Relaxed structures: AgIn3As2Te2

In AgIn3As2Te2, every Ag atom was replaced by Li, Na, K or Au. Each began in the structure of AgIn3As2Te2, and the atoms and the lattice relaxed within its symmetry.

LiIn3As2Te2 (P-4m2), relaxed in PBEsol:
{"group": "P-4m2", "cell": {"a": 4.371, "c": 12.593}, "sites": [["As", "2g", 0, 0.5, 0.3815], ["In", "1d", 0, 0, 0.5], ["In", "2f", 0.5, 0.5, 0.2631], ["Li", "1a", 0, 0, 0], ["Te", "2g", 0, 0.5, 0.8744]]}

NaIn3As2Te2 (P-4m2), relaxed in PBEsol:
{"group": "P-4m2", "cell": {"a": 4.382, "c": 13.601}, "sites": [["As", "2g", 0, 0.5, 0.3906], ["In", "1d", 0, 0, 0.5], ["In", "2f", 0.5, 0.5, 0.2812], ["Na", "1a", 0, 0, 0], ["Te", "2g", 0, 0.5, 0.845]]}

KIn3As2Te2 (P-4m2), unstable to distortion according to a learned potential, relaxed in PBEsol:
{"group": "P-4m2", "cell": {"a": 4.395, "c": 14.438}, "sites": [["As", "2g", 0, 0.5, 0.3974], ["In", "1d", 0, 0, 0.5], ["In", "2f", 0.5, 0.5, 0.2947], ["K", "1a", 0, 0, 0], ["Te", "2g", 0, 0.5, 0.8238]]}

AuIn3As2Te2 (P-4m2), relaxed in PBEsol:
{"group": "P-4m2", "cell": {"a": 4.408, "c": 12.525}, "sites": [["As", "2g", 0, 0.5, 0.3814], ["Au", "1a", 0, 0, 0], ["In", "1d", 0, 0, 0.5], ["In", "2f", 0.5, 0.5, 0.2637], ["Te", "2g", 0, 0.5, 0.8763]]}

AuIn3As2Te2 (P-4m2), held on the lattice of AgIn3As2Te2, relaxed in r2SCAN:
{"group": "P-4m2", "cell": {"a": 4.415, "c": 12.802}, "sites": [["As", "2g", 0, 0.5, 0.3819], ["Au", "1a", 0, 0, 0], ["In", "1d", 0, 0, 0.5], ["In", "2f", 0.5, 0.5, 0.2646], ["Te", "2g", 0, 0.5, 0.874]]}

AuIn3As2Te2 (P-4m2), held on the lattice of AgIn3As2Te2, relaxed in PBEsol:
{"group": "P-4m2", "cell": {"a": 4.398, "c": 12.635}, "sites": [["As", "2g", 0, 0.5, 0.3814], ["Au", "1a", 0, 0, 0], ["In", "1d", 0, 0, 0.5], ["In", "2f", 0.5, 0.5, 0.2636], ["Te", "2g", 0, 0.5, 0.8762]]}
